Relaxed structures: amorphous B55N45 at 3.463 g/cm³

A learned potential made each cell by melting and quenching, and DFT then relaxed it at 0 K.

A cell of the glass, at a fixed density (B55N45), relaxed in r2SCAN+rVV10:
100
Lattice="8.3746 0 0 0 8.3746 0 0 0 8.3746" pbc="T T T"
N 7.007 1.302 0.227
N 0.661 8.349 0.536
N 4.553 1.104 0.652
N 4.773 3.496 0.688
N 7.188 3.703 0.793
B 3.486 4.206 0.896
B 8.362 4.661 0.942
N 7.792 6.062 0.894
N 2.559 2.98 1.013
B 6.421 6.829 1.092
N 5.295 5.867 1.18
B 5.912 0.883 1.276
B 4.002 2.324 1.296
B 7.551 2.266 1.355
B 5.851 4.286 1.392
N 1.824 6.487 1.379
B 0.428 7.057 1.351
B 2.692 7.757 1.432
B 1.051 0.566 1.965
N 6.168 7.975 2.03
N 0.543 1.962 2.099
B 1.554 3.064 2.11
N 0.817 4.387 2.116
N 3.447 4.89 2.214
B 4.318 6.097 2.347
N 6.59 1.723 2.384
B 2.009 5.34 2.368
N 3.7 7.54 2.422
N 0.128 7.913 2.624
N 4.268 2.488 2.753
B 7.18 0.334 2.91
N 5.8 4.102 2.851
B 5.066 7.777 2.982
B 2.658 0.205 3.101
B 4.255 3.98 3.117
B 5.773 2.6 3.227
B 3.206 1.866 3.523
N 2.068 2.833 3.549
N 5.217 6.281 3.52
B 0.288 4.67 3.571
B 0.678 2.313 3.748
B 6.266 5.237 3.697
N 1.759 5.243 3.799
N 7.721 5.879 3.837
B 0.034 7.143 3.859
N 8.188 3.404 4.167
N 4.857 0.086 4.309
N 7.168 0.234 4.399
B 2.338 4.014 4.451
N 3.857 4.026 4.544
B 1.904 0.014 4.615
B 3.682 0.824 4.709
N 5.852 2.391 4.74
N 0.937 1.247 4.797
B 4.822 6.976 4.765
N 1.09 7.18 4.945
B 2.059 6.009 4.95
B 5.92 0.883 5.052
N 6.433 4.682 5.119
B 4.433 2.784 5.193
B 7.13 3.395 5.181
B 8.144 0.583 5.304
N 3.48 6.394 5.291
B 7.193 5.924 5.352
B 4.06 5.073 5.617
N 2.963 0.205 5.817
N 5.927 6.776 5.76
B 1.514 2 5.944
N 1.853 4.677 5.899
B 5.554 5.297 6.122
B 0.671 7.123 6.411
N 5.778 0.775 6.508
N 8.125 5.947 6.545
B 3.241 7.243 6.475
N 4.089 3.067 6.634
N 8.332 0.091 6.674
N 7.772 3.426 6.672
B 0.522 4.644 6.721
B 2.637 2.642 6.842
B 3.087 4.382 6.828
B 5.695 7.736 6.934
B 2.59 0.992 7.041
B 0.553 2.575 7.14
B 0.914 1.054 7.271
N 1.917 6.976 7.296
N 6.014 5.105 7.504
N 4.338 7.324 7.547
B 6.029 1.675 7.556
B 5.023 3.018 7.706
B 6.744 3.742 7.709
B 7.241 6.096 7.778
N 6.669 7.414 8.042
B 7.706 0.119 8.075
N 3.342 5.142 8.131
B 1.97 8.241 8.148
B 1.748 3.238 8.152
N 1.025 4.633 8.163
B 4.668 5.893 8.185
B 2.006 5.835 8.323
B 3.69 0.148 8.356

A cell of the glass, at a fixed density (B55N45), relaxed in r2SCAN+rVV10:
100
Lattice="8.3746 0 0 0 8.3746 0 0 0 8.3746" pbc="T T T"
B 4.042 0.831 0.016
N 5.472 0.362 0.079
B 7.893 0.133 0.246
N 0.994 0.521 0.23
N 7.177 7.037 0.15
B 5.616 7.296 0.155
N 3.579 4.659 0.308
B 7.593 2.43 0.613
N 2.061 2.553 0.599
B 3.465 3.107 0.604
B 7.141 5.562 0.628
N 6.13 2.57 0.685
B 3.334 7.532 0.865
N 5.806 4.963 0.965
B 1.268 3.635 1.089
B 1.135 5.609 1.245
B 6.039 1.118 1.273
B 1.898 1.259 1.348
N 4.716 7.053 1.324
N 2.357 6.584 1.444
N 3.285 0.671 1.458
N 7.456 0.838 1.455
N 8.332 3.141 1.625
B 3.105 5.238 1.643
B 5.66 3.568 1.718
N 8.086 5.586 1.809
N 4.201 2.934 2.042
N 1.875 4.569 2.043
B 5.208 5.81 2.027
B 4.062 1.465 2.533
B 7.805 4.223 2.517
N 5.382 0.8 2.618
B 2.548 7.483 2.574
B 5.057 7.683 2.663
N 1.398 1.455 2.762
N 4.081 5.158 2.797
B 7.741 0.623 2.862
B 7.657 6.513 2.925
B 0.251 2.423 2.977
N 6.428 3.974 2.993
N 6.128 6.631 2.986
B 3.928 3.732 3.333
N 0.004 7.749 3.325
B 1.413 8.335 3.294
B 1.677 4.47 3.448
N 3.78 7.394 3.453
N 0.34 3.891 3.634
B 6.023 1.129 3.948
N 3.544 1.376 3.951
B 2.18 2.061 4.008
N 2.578 3.49 4.001
B 3.736 5.995 3.986
B 7.477 1.687 4.069
B 6.2 5.735 4.15
B 6.28 3.142 4.231
N 2.317 5.662 4.436
N 7.621 5.791 4.496
B 3.418 8.369 4.534
N 4.816 3.333 4.588
N 1.948 8.274 4.726
B 0.04 7.046 4.822
B 8.236 4.401 4.92
N 4.992 5.706 5.047
B 4.127 2.133 5.052
B 1.664 6.829 5.126
B 1.394 1.305 5.284
B 2.207 4.322 5.326
N 8.208 1.303 5.383
N 7.098 3.612 5.463
B 5.556 0.665 5.581
N 4.328 8.119 5.72
B 7.835 8.246 5.743
B 4.552 4.317 5.776
N 0.891 4.288 5.91
B 5.362 6.9 6
N 6.494 7.945 6.151
B 7.518 2.301 6.305
N 3.155 4.053 6.376
B 3.284 2.359 6.542
B 6.648 4.36 6.607
B 0.761 7.162 6.554
N 1.99 1.524 6.653
N 6.172 1.754 6.671
B 2.298 6.461 6.733
B 3.753 7.24 6.827
N 5.369 4.071 7.062
B 0.397 4.207 7.274
B 1.773 0.087 7.41
B 6.586 0.536 7.435
N 4.988 6.469 7.417
B 7.886 6.484 7.377
N 7.515 5.068 7.482
B 5.445 2.639 7.637
N 8.273 2.668 7.611
B 2.574 4.975 7.604
B 1.199 1.935 7.829
N 4.051 2.226 7.87
N 3.172 8.061 7.871
B 4.904 5.064 8.105
N 1.252 4.689 8.346

A cell of the glass, at a fixed density (B55N45), relaxed in r2SCAN+rVV10:
100
Lattice="8.3746 0 0 0 8.3746 0 0 0 8.3746" pbc="T T T"
B 3.782 8.254 0.048
B 5.457 1.614 0.121
B 8.344 7.871 0.067
N 4.618 4.349 0.177
B 7.019 5.717 0.244
B 1.911 2.001 0.351
B 7.824 3.022 0.434
N 2.36 3.505 0.417
B 3.78 3.365 0.632
N 5.647 6.146 0.615
N 6.712 1.985 0.823
B 0.84 6.021 0.851
B 7.436 0.688 1.119
B 5.444 7.58 1.129
B 3.268 6.353 1.313
N 0.641 7.459 1.255
N 4.397 2.325 1.396
B 5.219 4.97 1.412
N 7.834 5.647 1.508
N 3.881 7.789 1.549
N 1.931 1.52 1.745
N 0.257 3.469 1.717
B 1.755 4.104 1.699
N 1.936 5.65 1.748
B 5.897 2.615 1.944
N 6.621 7.974 1.94
B 1.253 0.164 2.1
N 6.111 4.083 2.124
N 8.284 0.93 2.321
B 7.619 4.402 2.307
B 7.847 6.924 2.304
B 3.148 2.104 2.403
N 4.144 5.48 2.36
B 0.641 2.168 2.462
N 2.567 3.554 2.873
B 3.597 8.314 2.973
B 7.002 0.603 3.055
B 1.951 6.362 3.075
N 2.121 7.861 3.131
N 6.328 1.964 3.22
B 3.75 4.267 3.218
B 4.798 6.319 3.386
N 3.757 1.358 3.468
B 5.975 4.386 3.672
N 7.44 4.202 3.814
N 0.62 2.399 3.91
N 4.434 7.561 3.924
B 5.035 2.067 3.977
B 7.468 2.766 4.128
N 5.715 5.71 4.103
B 1.764 3.357 4.234
N 4.699 3.654 4.174
B 8.017 6.996 4.295
N 7.053 8.271 4.36
B 1.945 5.857 4.646
B 1.754 8.284 4.563
B 5.596 8.185 4.769
B 0.817 1.239 4.886
N 1.203 4.615 4.94
B 8.054 4.75 5.017
N 1.063 7.063 5.036
B 3.659 1.269 5.089
N 5.163 1.19 5.176
B 7.729 0.721 5.371
N 7.478 6.052 5.432
B 3.893 7.255 5.415
B 2.674 2.624 5.451
N 6.986 2.707 5.506
B 6.002 5.983 5.525
N 2.956 0.047 5.594
N 3.217 5.894 5.574
B 4.065 4.605 5.771
N 5.396 7.312 5.978
N 1.54 1.884 6.055
B 6.107 1.78 6.167
B 7.702 3.638 6.399
B 0.76 4.379 6.385
N 3.216 3.601 6.502
N 5.276 5.021 6.536
B 1.154 7.025 6.561
N 7.045 0.689 6.701
B 8.111 6.256 6.723
B 2.108 0.688 6.768
B 3.8 2.281 6.878
B 0.787 2.831 6.856
B 2.561 6.142 6.992
N 5.248 2.418 7.248
B 6.193 7.893 7.157
N 0.96 8.287 7.33
B 2.125 4.151 7.41
B 5.678 3.876 7.514
B 1.083 5.614 7.515
B 8.197 0.898 7.638
N 3.008 1.216 7.834
N 7.323 6.935 7.755
N 7.105 4.099 7.899
B 4.677 5.712 7.887
N 0.476 2.149 8.108
N 3.481 6.629 8.065
N 5.277 0.125 8.263
